Relaxed crystal structures

Rh6In3Sn2B2 (P-62m), relaxed in r2SCAN:
{"group": "P-62m", "cell": {"a": 6.568, "c": 5.618}, "sites": [["Rh", "6i", 0.2518, 0, 0.2577], ["In", "3f", 0.594, 0, 0], ["Sn", "2d", "1/3", "2/3", 0.5], ["B", "1a", 0, 0, 0], ["B", "1b", 0, 0, 0.5]]}

In3Sn (C2/m), relaxed in r2SCAN:
{"group": "C2/m", "cell": {"a": 5.715, "b": 3.399, "c": 11.398, "beta": 106.15}, "sites": [["In", "2a", 0, 0, 0], ["In", "4i", 0.4996, 0, 0.2499], ["Sn", "2c", 0, 0, 0.5]]}
